Relaxed structures from a DFT study of these cases:
- an O vacancy with added N near the interface of amorphous HfO2 on amorphous InGaZn4O7
- an O vacancy near the interface of amorphous HfO2 on amorphous InGaZn4O7

They can include metastable forms and reference structures, such as a clean host or a free molecule. Learned potentials proposed many of the starting structures, and made any amorphous part.

A periodic cell (Ga11Hf40In11NO156Zn44, charge +2, net moment 1 μB), relaxed in r2SCAN:
263
Lattice="11 0 0 0 11 0 0 0 26.5684" pbc="T T T"
O 4.407 8.585 0.054
O 2.937 6.441 0.611
O 10.92 7.137 0.586
In 1.479 2.55 0.848
O 6.736 9.014 0.942
O 9.695 9.533 0.902
Zn 7.303 7.16 1.133
Zn 0.131 10.819 1.088
O 6.159 5.586 1.314
O 1.877 9.996 1.344
Zn 5.864 1.818 1.427
Zn 2.86 8.375 1.356
O 5.143 0 1.525
O 1.213 4.502 1.453
In 7.955 10.555 1.592
O 10.848 1.601 2.028
Zn 4.396 6.03 1.95
Zn 3.302 0.072 2.147
Zn 10.148 7.945 2.206
O 7.776 1.478 2.32
O 2.614 1.876 2.474
Zn 5.499 9.192 2.533
O 5.389 3.268 2.594
O 8.889 4.156 2.672
Zn 6.916 4.393 2.691
Ga 9.284 2.391 2.771
O 8.398 7.279 2.799
O 4.194 7.834 2.829
Zn 1.444 5.2 3.193
O 3.425 5.45 3.594
O 7.024 9.987 3.604
Zn 0.966 1.863 3.719
In 3.719 3.239 3.738
O 0.096 6.536 3.666
O 10.234 9.204 3.935
O 3.987 10.591 4.01
In 9.039 5.723 4.126
Zn 5.781 0.276 4.402
O 1.702 3.551 4.427
Zn 8.169 8.675 4.419
O 9.934 1.905 4.516
O 7.086 4.896 4.624
Ga 3.604 7.088 4.561
O 2.176 8.389 4.588
Zn 10.088 10.973 4.72
Ga 0.39 7.985 4.778
O 5.012 2.084 5.048
O 1.268 0.326 5.088
Ga 2.733 10.063 5.179
Zn 6.354 3.384 5.472
O 8.262 7.219 5.68
O 5.034 7.413 5.683
Zn 1.034 4.702 5.901
O 10.038 4.975 5.876
Zn 9.541 3.081 6.105
Zn 6.516 6.169 6.066
O 2.353 6.111 6.25
O 8.879 10.472 6.154
O 5.998 10.878 6.428
Ga 1.179 1.361 6.641
O 0.082 7.961 6.589
Zn 5.367 9.008 6.715
Zn 4.662 1.334 6.785
O 7.747 2.455 6.777
O 0.439 2.996 6.918
O 5.361 4.533 6.883
O 3.286 9.531 6.908
Ga 7.667 0.547 7.001
In 9.47 6.577 7.324
Zn 10.157 9.578 7.339
O 2.846 1.165 7.425
Zn 3.708 5.33 7.411
Zn 1.977 7.676 7.529
O 0.167 0.249 7.721
O 7.653 5.53 7.979
In 6.592 3.675 8.422
O 6.335 8.377 8.355
O 5.218 2.048 8.539
Ga 2.626 10.478 8.483
Zn 0.616 3.901 8.691
O 9.362 8.407 8.736
O 7.682 0.318 8.835
O 10.734 5.631 8.754
O 3.504 6.922 8.788
O 2.586 4.178 8.852
O 1.505 9.051 8.902
Zn 3.295 2.397 9.169
Ga 0.193 0.933 9.434
Zn 4.59 8.401 9.386
Zn 5.704 0.555 9.637
In 6.765 6.511 9.572
O 4.148 10.28 9.688
O 2.007 0.811 9.832
O 10.631 2.609 9.769
In 7.701 9.392 9.828
O 5.36 4.968 10.028
In 10.903 8.873 10.244
In 3.275 5.542 10.367
O 10.181 10.827 10.433
O 7.328 3.149 10.452
Ga 10.317 5.901 10.497
Zn 8.13 1.363 10.58
O 6.037 8.098 10.826
O 8.446 6.137 10.875
O 3.992 2.224 11.067
O 0.516 7.14 11.18
O 6.758 10.964 11.176
Zn 5.546 3.442 11.36
In 3.225 0.171 11.512
O 8.929 8.869 11.496
Zn 8.414 4.288 11.647
Zn 10.737 2.595 11.722
O 10.425 4.53 11.731
O 3.775 6.86 12.032
O 2.26 4.721 12.059
O 1.81 9.759 12.113
O 9.096 1.556 12.333
Zn 2.626 2.856 12.297
Zn 2.088 7.873 12.315
Zn 9.494 10.595 12.278
Ga 5.329 7.772 12.463
Zn 8.447 7.359 12.566
O 1.066 1.755 12.811
Zn 0.538 5.411 13.145
Zn 6.338 10.923 13.08
O 5.139 4.071 13.184
O 4.371 0.452 13.268
O 6.683 6.958 13.416
Zn 3.533 5.293 13.499
O 8.251 4.117 13.569
Zn 1.174 10.494 13.816
O 6.689 1.727 13.879
O 9.608 6.588 13.934
O 1.465 7.014 13.926
O 10.271 9.845 13.88
Ga 8.42 2.31 13.973
Zn 6.55 5.032 14.039
N 4.652 8.745 14.003
O 7.295 9.634 14.214
O 2.976 2.791 14.269
Zn 10.806 8.02 14.409
Hf 4.903 2.32 14.633
O 10.948 4.146 14.619
O 4.378 7.64 14.756
Hf 1.051 2.442 14.858
Zn 3.986 10.384 14.944
O 9.573 1.516 15.19
O 2.307 9.402 15.184
O 3.08 5.46 15.347
Hf 9.325 5.144 15.382
Hf 8.852 10.367 15.367
O 1.15 0.585 15.455
Hf 6.653 7.86 15.481
O 7.334 5.885 15.637
Hf 2.437 7.326 15.882
O 5.181 3.74 16.03
O 4.729 0.854 16.061
O 8.157 3.658 16.183
O 8.451 8.37 16.163
O 0.55 7.738 16.272
O 7.59 0.546 16.458
O 1.771 3.087 16.647
O 10.311 9.896 16.605
O 5.765 9.301 16.728
Hf 3.341 4.354 17.024
O 5.538 6.747 17.011
Hf 1.351 10.184 16.97
O 9.749 5.977 17.163
Hf 8.727 2.094 17.384
Hf 6.632 4.818 17.439
O 2.89 8.698 17.487
Hf 5.93 0.272 17.623
Hf 10.027 8.002 17.577
O 2.601 6.084 17.815
O 2.012 0.666 18.04
O 10.232 3.47 18.014
Hf 4.711 8.179 18.124
O 10.253 0.971 18.242
Hf 0.936 2.269 18.468
O 7.333 3.113 18.473
O 4.876 4.428 18.462
O 0.277 9.386 18.712
O 7.714 5.951 18.827
O 7.666 0.631 18.923
O 8.658 8.788 18.932
O 2.455 3.715 18.977
O 5.104 9.986 18.974
O 5.058 1.573 19.097
Hf 9.629 5.109 19.202
O 0.209 6.862 19.263
Hf 9.426 10.684 19.637
Hf 1.855 5.646 19.797
O 5.642 7.473 19.808
Hf 4.234 3.258 20.05
O 0.25 4.47 20.34
Hf 7.684 7.659 20.292
O 0.811 1.877 20.447
Hf 1.124 8.765 20.392
Hf 4.421 0.043 20.526
Hf 7.347 2.153 20.486
O 8.807 3.732 20.51
O 2.773 7.473 20.475
O 2.485 10.28 20.555
O 9.147 1.261 20.898
O 9.092 6.442 20.963
O 5.91 3.559 21.073
O 3.361 4.895 21.127
O 10.958 10.373 21.069
O 3.429 1.691 21.226
O 6.236 0.554 21.341
O 8.397 9.601 21.312
Hf 10.355 2.873 21.517
Hf 4.663 7.447 21.635
O 4.744 9.506 21.85
Hf 1.665 0.684 21.895
O 6.735 8.019 22.136
O 0.005 8.088 22.095
O 1.223 5.954 22.357
O 5.653 5.941 22.544
O 7.573 2.505 22.694
Hf 10.011 6.174 22.741
Hf 6.63 10.072 22.66
O 1.462 3.136 22.793
Hf 9.931 9.932 22.845
O 10.857 1.11 22.942
Hf 6.388 4.131 23.038
Hf 2.674 4.611 23.033
O 10.176 4.138 23.087
O 1.717 9.749 23.068
O 3.55 7.395 23.337
O 8.113 5.499 23.51
Hf 1.54 7.718 23.503
O 4.458 3.535 23.595
O 8.28 10.84 23.623
O 8.963 8.074 23.677
O 2.348 1.027 23.852
Hf 7.056 7.146 24.112
O 5.687 0.647 24.212
Hf 0.478 2.394 24.535
O 6.113 8.973 24.469
Hf 7.67 1.52 24.621
O 10.966 6.758 24.605
O 10.766 9.69 24.75
Zn 9.086 4.107 24.844
O 2.399 5.701 24.77
Hf 4.038 1.926 24.857
O 9.499 2.103 25.033
O 7.123 3.57 25.009
Hf 1.859 10.424 25.083
O 5.588 6.089 25.191
O 2.113 8.395 25.343
Hf 3.883 7.112 25.434
O 2.331 2.978 25.54
O 10.935 4.124 25.671
Hf 9.84 8.151 25.707
O 3.666 0.061 25.797
O 8.124 7.151 25.919
O 0.788 0.906 26.069
Hf 5.544 10.203 26.062
O 7.236 0.435 26.324
Zn 5.894 4.415 26.307
O 5.025 2.654 26.41
Hf 1.044 5.66 26.363

A periodic cell (Ga11Hf40In11NO156Zn44, charge -1), relaxed in r2SCAN:
263
Lattice="11 0 0 0 11 0 0 0 26.5684" pbc="T T T"
O 4.383 8.591 0.121
O 2.93 6.47 0.649
O 10.948 7.122 0.563
In 1.512 2.528 0.811
O 6.751 8.955 0.939
O 9.711 9.498 0.902
Zn 0.135 10.804 1.044
Zn 7.341 7.103 1.125
O 6.168 5.544 1.322
Zn 5.905 1.778 1.437
O 1.291 4.478 1.441
Zn 2.852 8.361 1.448
O 1.855 9.963 1.413
O 5.176 10.964 1.529
In 7.976 10.495 1.608
O 10.874 1.592 2
Zn 4.423 6.028 1.964
Zn 3.32 0.047 2.117
Zn 10.16 7.936 2.193
O 7.814 1.44 2.296
O 2.645 1.856 2.438
Zn 5.524 9.133 2.546
O 5.428 3.217 2.602
O 8.906 4.13 2.666
Zn 6.931 4.364 2.701
Ga 9.309 2.366 2.759
O 8.421 7.258 2.782
O 4.208 7.799 2.871
Zn 1.474 5.177 3.189
O 3.459 5.399 3.572
O 0.121 6.517 3.64
O 7.037 9.96 3.594
Zn 0.992 1.833 3.687
In 3.743 3.206 3.73
O 10.256 9.182 3.923
O 3.978 10.586 3.982
In 9.037 5.724 4.116
Zn 5.769 0.231 4.404
O 1.715 3.518 4.396
O 9.96 1.88 4.498
Zn 8.215 8.745 4.519
O 7.094 4.883 4.622
Ga 3.579 7.016 4.62
O 2.183 8.38 4.553
Zn 10.148 10.952 4.737
Ga 0.408 7.96 4.769
O 5.02 2.055 5.04
O 1.272 0.313 5.079
Ga 2.742 10.046 5.163
Zn 6.378 3.351 5.47
O 8.273 7.212 5.67
O 5.043 7.386 5.687
O 10.037 4.969 5.844
Zn 1.032 4.694 5.861
Zn 9.558 3.069 6.094
O 2.379 6.096 6.115
Zn 6.515 6.149 6.086
O 8.883 10.377 6.098
O 5.993 10.83 6.39
Ga 1.19 1.369 6.633
O 0.107 7.952 6.58
O 7.771 2.412 6.714
Zn 4.691 1.315 6.792
O 5.342 4.486 6.844
Zn 5.301 8.954 6.818
Ga 7.675 0.493 6.94
O 0.47 3.022 6.887
O 3.284 9.515 6.88
In 9.454 6.599 7.323
O 2.856 1.144 7.384
Zn 3.708 5.334 7.371
Zn 10.219 9.597 7.393
Zn 1.997 7.733 7.516
O 0.048 0.375 7.687
O 7.596 5.566 7.946
In 6.562 3.696 8.426
O 6.242 8.361 8.434
O 5.24 2.04 8.519
Ga 2.7 10.51 8.499
O 3.47 6.904 8.608
Zn 0.64 3.907 8.681
O 10.658 5.568 8.692
O 9.376 8.427 8.747
O 7.682 0.281 8.751
O 2.596 4.163 8.843
O 1.427 9.191 8.804
Zn 3.328 2.395 9.236
Ga 0.264 0.975 9.434
In 6.739 6.522 9.6
Zn 4.546 8.337 9.621
O 4.222 10.288 9.618
Zn 5.769 0.577 9.671
O 2.065 0.841 9.833
O 10.673 2.644 9.796
In 7.71 9.383 9.853
O 5.342 4.958 10.014
In 3.251 5.615 10.312
In 10.95 9.026 10.315
Zn 8.308 1.394 10.421
O 7.388 3.165 10.402
Ga 10.309 5.971 10.431
O 10.086 10.975 10.377
O 8.466 6.137 10.847
O 0.61 7.154 10.911
O 6.326 8.038 10.985
O 6.969 0.043 11.14
O 4.109 2.16 11.052
O 3.733 7.472 11.282
Zn 5.584 3.437 11.366
O 9.063 8.924 11.52
In 3.424 -0.001 11.625
Zn 8.467 4.303 11.623
O 10.488 4.605 11.691
Zn 10.779 2.663 11.754
O 1.541 9.919 11.924
O 2.477 4.802 12.1
Zn 2.069 8.048 12.072
O 9.106 1.662 12.322
Zn 9.437 10.694 12.28
Zn 2.787 2.821 12.395
Zn 8.22 7.466 12.451
Ga 5.083 8.017 12.575
N 4.722 9.829 12.895
O 1.056 1.956 12.963
Zn 0.688 5.417 13.006
Zn 6.406 10.788 13.015
O 5.232 4.084 13.2
O 3.631 1.224 13.52
O 8.214 4.151 13.549
O 6.569 7.179 13.486
O 1.283 7.176 13.605
Zn 1.094 10.931 13.672
Zn 3.599 5.277 13.787
O 6.554 1.663 13.853
Ga 8.275 2.318 13.883
Zn 6.546 5.242 13.926
O 9.423 6.716 13.877
O 10.261 10.057 13.923
O 4.048 7.177 14.022
Zn 10.647 8.151 14.193
O 7.378 9.634 14.342
O 2.959 3.47 14.417
O 10.974 4.298 14.6
Zn 4.045 10.539 14.604
Hf 4.826 2.414 14.672
O 2.274 9.767 14.866
Hf 1.198 2.748 14.979
O 9.334 1.571 15.212
Hf 9.304 5.273 15.286
Hf 2.475 7.664 15.266
Hf 6.771 7.932 15.526
Hf 8.884 10.413 15.464
O 1.014 0.873 15.562
O 7.308 5.929 15.623
O 2.688 5.787 15.843
O 4.746 0.856 16.041
O 0.56 7.987 15.995
O 5.013 3.899 16.112
O 8.167 3.792 16.209
O 8.553 8.38 16.236
O 7.574 0.488 16.607
O 5.763 9.191 16.778
O 10.31 10.027 16.806
Hf 1.376 10.244 16.811
O 1.835 3.225 16.864
O 5.44 6.635 16.986
O 2.953 8.687 17.023
O 9.823 6.001 17.083
Hf 8.737 2.148 17.232
Hf 3.295 4.634 17.294
Hf 6.58 4.777 17.361
Hf 10.257 7.946 17.537
Hf 5.817 0.111 17.611
O 1.915 0.646 18.095
O 10.246 3.52 18.062
Hf 4.459 7.918 18.115
O 7.229 2.877 18.331
O 10.099 1.056 18.36
Hf 0.879 2.255 18.523
O 4.922 4.34 18.589
O 3.047 6.291 18.585
O 0.7 9.124 18.573
O 7.697 5.866 18.745
O 4.71 9.892 18.905
O 8.884 8.632 18.981
O 7.392 0.247 19.064
O 5.073 1.522 19.204
O 2.299 3.828 19.227
Hf 9.574 5.114 19.182
O 0.179 6.645 19.23
Hf 9.239 10.627 19.588
O 5.613 7.458 19.827
Hf 4.192 3.262 20.123
Hf 1.786 5.661 20.186
Hf 7.173 2.009 20.315
Hf 7.658 7.659 20.28
O 8.623 3.624 20.39
O 0.599 2 20.526
Hf 1.107 8.869 20.452
Hf 4.372 10.984 20.535
O 2.409 10.37 20.641
O 10.896 4.646 20.796
O 8.921 1.128 20.883
O 2.612 7.547 20.91
O 8.926 6.367 20.989
O 10.814 10.347 21
O 3.351 1.69 21.186
O 5.891 3.415 21.152
O 3.517 4.93 21.298
O 8.295 9.522 21.294
O 6.132 0.545 21.464
Hf 9.976 2.747 21.587
Hf 4.697 7.341 21.679
O 4.734 9.424 21.842
Hf 1.591 0.807 21.887
O 10.944 7.916 22.034
O 6.712 7.952 22.168
O 1.358 5.813 22.398
Hf 10.164 5.893 22.526
O 5.759 5.861 22.645
O 7.848 2.539 22.721
Hf 6.611 10.011 22.681
O 1.637 3.051 22.872
Hf 9.93 9.848 22.867
O 10.809 1.103 22.985
Hf 6.512 4.048 23.027
O 1.455 9.702 22.996
O 10.262 3.911 23.249
Hf 2.841 4.497 23.197
O 3.633 7.351 23.407
Hf 1.59 7.654 23.391
O 8.261 5.457 23.514
O 4.59 3.437 23.644
O 8.29 10.856 23.565
O 2.465 0.873 23.775
O 8.876 8.221 23.763
Hf 7.104 7.078 24.109
O 5.715 0.604 24.267
Hf 0.438 2.45 24.523
O 10.984 6.732 24.491
O 6.097 8.906 24.503
Hf 7.74 1.464 24.659
O 2.459 5.66 24.836
O 10.72 9.736 24.815
Hf 4.071 1.822 24.874
Zn 9.083 4.133 24.95
O 7.137 3.533 25.025
Hf 1.813 10.395 25.014
O 9.505 2.079 25.186
O 2.122 8.387 25.243
O 5.604 6.095 25.26
O 2.351 2.942 25.468
Hf 3.907 7.132 25.472
O 10.944 4.122 25.748
Hf 9.858 8.102 25.652
O 3.646 0.003 25.821
O 8.181 7.032 25.925
O 0.829 0.902 26.047
Hf 5.554 10.158 26.084
O 7.276 0.364 26.332
Zn 5.872 4.378 26.303
O 5.024 2.605 26.432
Hf 1.076 5.662 26.382

A periodic cell (Ga11Hf40In11NO156Zn44, net moment 1 μB), relaxed in r2SCAN:
263
Lattice="11 0 0 0 11 0 0 0 26.5684" pbc="T T T"
O 4.39 8.591 0.119
O 2.937 6.467 0.645
O 10.95 7.121 0.564
In 1.506 2.534 0.816
O 6.753 8.959 0.942
O 9.711 9.497 0.905
Zn 0.134 10.807 1.045
Zn 7.332 7.106 1.121
O 6.165 5.548 1.322
Zn 5.896 1.783 1.448
O 1.288 4.483 1.448
Zn 2.851 8.361 1.435
O 1.859 9.967 1.393
O 5.175 10.967 1.528
In 7.974 10.501 1.605
O 10.865 1.592 2.004
Zn 4.417 6.024 1.968
Zn 3.318 0.05 2.117
Zn 10.157 7.931 2.191
O 7.804 1.444 2.294
O 2.635 1.855 2.442
Zn 5.513 9.14 2.537
O 5.412 3.228 2.604
O 8.898 4.135 2.658
Zn 6.923 4.365 2.698
Ga 9.3 2.37 2.754
O 8.412 7.259 2.788
O 4.201 7.802 2.87
Zn 1.463 5.181 3.196
O 3.447 5.404 3.579
O 0.106 6.52 3.645
O 7.027 9.962 3.596
Zn 0.98 1.829 3.689
In 3.729 3.207 3.731
O 10.229 9.185 3.935
O 3.969 10.586 3.987
In 9.036 5.712 4.114
Zn 5.763 0.222 4.419
O 1.702 3.516 4.403
O 9.936 1.886 4.5
Zn 8.186 8.693 4.457
O 7.092 4.874 4.623
Ga 3.568 7.026 4.612
O 2.166 8.381 4.554
Zn 10.099 10.957 4.73
Ga 0.389 7.966 4.773
O 5.013 2.052 5.039
O 1.252 0.312 5.077
Ga 2.723 10.049 5.159
Zn 6.36 3.352 5.467
O 8.255 7.207 5.668
O 5.024 7.387 5.695
Zn 1.021 4.686 5.867
O 10.025 4.965 5.852
Zn 9.537 3.066 6.096
O 2.357 6.099 6.126
Zn 6.502 6.148 6.072
O 8.861 10.422 6.129
O 5.974 10.836 6.421
Ga 1.169 1.361 6.63
O 0.085 7.957 6.586
Zn 4.662 1.321 6.785
O 7.75 2.422 6.753
O 5.335 4.493 6.845
Zn 5.284 8.957 6.819
O 0.444 3.009 6.895
O 3.259 9.518 6.882
Ga 7.647 0.507 6.981
In 9.44 6.589 7.316
O 2.836 1.15 7.391
Zn 3.701 5.341 7.362
Zn 10.173 9.593 7.364
Zn 1.984 7.721 7.509
O 0.071 0.335 7.704
O 7.592 5.56 7.956
In 6.562 3.69 8.418
O 6.221 8.366 8.446
O 5.214 2.054 8.515
Ga 2.665 10.503 8.49
O 3.464 6.898 8.614
Zn 0.616 3.908 8.678
O 10.656 5.585 8.701
O 9.333 8.432 8.739
O 7.641 0.286 8.809
O 2.571 4.172 8.844
O 1.443 9.149 8.842
Zn 3.299 2.405 9.209
Ga 0.242 0.975 9.436
Zn 5.718 0.58 9.646
In 6.719 6.519 9.592
Zn 4.503 8.334 9.618
O 4.188 10.288 9.626
O 2.045 0.842 9.832
O 10.654 2.643 9.797
In 7.656 9.375 9.869
O 5.328 4.961 10.02
In 3.241 5.606 10.313
In 10.886 8.997 10.254
O 7.36 3.153 10.417
Ga 10.284 5.955 10.439
O 10.084 10.96 10.389
Zn 8.246 1.373 10.478
O 8.441 6.135 10.855
O 4.067 2.19 11.046
O 0.535 7.173 10.968
O 6.272 8.029 10.985
O 6.832 0.032 11.184
O 3.699 7.464 11.295
Zn 5.562 3.449 11.362
O 9.008 8.94 11.516
In 3.376 0.063 11.575
Zn 8.449 4.294 11.62
O 10.474 4.593 11.695
Zn 10.77 2.653 11.751
O 1.582 9.937 11.956
O 2.47 4.827 12.122
Zn 2.028 8.049 12.064
O 9.092 1.633 12.329
Zn 9.503 10.678 12.289
Zn 2.763 2.849 12.386
Zn 8.252 7.45 12.465
Ga 5.088 7.938 12.556
N 4.754 9.813 12.826
O 1.064 1.944 12.944
Zn 0.666 5.422 13.013
Zn 6.448 10.84 13.075
O 5.222 4.097 13.204
O 3.698 1.169 13.489
O 8.221 4.143 13.547
O 6.594 7.169 13.484
O 1.31 7.167 13.629
Zn 1.138 10.891 13.681
Zn 3.58 5.279 13.819
O 6.577 1.679 13.871
Ga 8.309 2.322 13.91
Zn 6.559 5.229 13.935
O 9.455 6.695 13.873
O 10.285 10.03 13.93
O 4.09 7.212 14.04
Zn 10.666 8.129 14.214
O 7.364 9.65 14.334
O 2.952 3.406 14.394
O 10.979 4.279 14.595
Hf 4.836 2.445 14.666
Zn 4.11 10.595 14.652
O 2.416 9.731 14.832
Hf 1.182 2.711 14.975
O 9.392 1.571 15.218
Hf 9.317 5.258 15.293
Hf 2.501 7.649 15.287
O 1.077 0.807 15.513
Hf 6.763 7.917 15.532
Hf 8.899 10.406 15.464
O 7.325 5.919 15.624
O 2.746 5.743 15.779
O 4.77 0.887 16.044
O 0.594 8.024 16.005
O 5.024 3.909 16.095
O 8.179 3.772 16.201
O 8.555 8.385 16.218
O 7.588 0.497 16.583
O 5.738 9.217 16.733
O 1.834 3.204 16.844
O 10.322 10.033 16.801
Hf 1.401 10.225 16.823
O 5.477 6.665 16.981
O 9.849 6.011 17.069
O 2.95 8.679 17.052
Hf 8.746 2.141 17.25
Hf 3.298 4.617 17.294
Hf 6.599 4.772 17.369
Hf 10.26 7.955 17.543
Hf 5.841 0.126 17.621
O 1.921 0.642 18.082
O 10.261 3.522 18.056
Hf 4.477 7.921 18.125
O 7.241 2.89 18.335
O 10.122 1.056 18.36
Hf 0.887 2.256 18.53
O 3.053 6.278 18.542
O 4.927 4.331 18.569
O 0.686 9.145 18.585
O 7.715 5.857 18.732
O 4.753 9.89 18.904
O 7.427 0.274 19.043
O 8.881 8.638 18.967
O 5.083 1.519 19.193
O 2.311 3.826 19.209
Hf 9.59 5.115 19.185
O 0.191 6.656 19.222
Hf 9.265 10.626 19.597
O 5.628 7.451 19.825
Hf 4.204 3.26 20.123
Hf 1.798 5.663 20.178
Hf 7.194 2.016 20.331
Hf 7.671 7.67 20.29
O 8.648 3.626 20.387
O 0.619 2 20.528
Hf 1.124 8.869 20.459
Hf 4.386 10.985 20.534
O 2.424 10.373 20.634
O 10.919 4.65 20.788
O 8.943 1.13 20.884
O 2.644 7.546 20.862
O 8.942 6.371 20.98
O 10.833 10.351 21.009
O 5.902 3.426 21.142
O 3.368 1.691 21.187
O 3.52 4.925 21.283
O 8.309 9.525 21.284
O 6.148 0.546 21.453
Hf 9.999 2.75 21.591
Hf 4.705 7.351 21.681
O 4.743 9.431 21.841
Hf 1.606 0.804 21.894
O 10.959 7.924 22.037
O 6.723 7.961 22.169
O 1.373 5.829 22.387
Hf 10.174 5.899 22.527
O 5.762 5.868 22.638
O 7.848 2.543 22.703
Hf 6.617 10.02 22.689
O 1.646 3.059 22.872
Hf 9.94 9.856 22.873
O 10.821 1.108 22.982
Hf 6.52 4.056 23.025
O 1.481 9.704 23
O 10.272 3.921 23.245
Hf 2.85 4.506 23.191
O 3.632 7.357 23.401
Hf 1.589 7.658 23.411
O 8.268 5.465 23.506
O 4.597 3.443 23.639
O 8.299 10.864 23.558
O 2.459 0.886 23.786
O 8.883 8.229 23.764
Hf 7.113 7.083 24.11
O 5.723 0.602 24.255
Hf 0.455 2.449 24.525
O 10.982 6.73 24.492
O 6.1 8.908 24.501
Hf 7.745 1.469 24.659
O 2.459 5.668 24.829
O 10.733 9.736 24.814
Hf 4.078 1.831 24.875
Zn 9.096 4.134 24.947
O 7.149 3.539 25.016
Hf 1.825 10.398 25.028
O 9.514 2.082 25.172
O 5.612 6.095 25.254
O 2.125 8.386 25.256
O 2.364 2.946 25.478
Hf 3.915 7.131 25.469
O 10.955 4.118 25.748
Hf 9.861 8.106 25.656
O 3.658 0.008 25.818
O 8.184 7.037 25.926
O 0.832 0.906 26.05
Hf 5.56 10.161 26.081
O 7.286 0.36 26.322
Zn 5.883 4.381 26.299
O 5.045 2.604 26.426
Hf 1.082 5.662 26.384
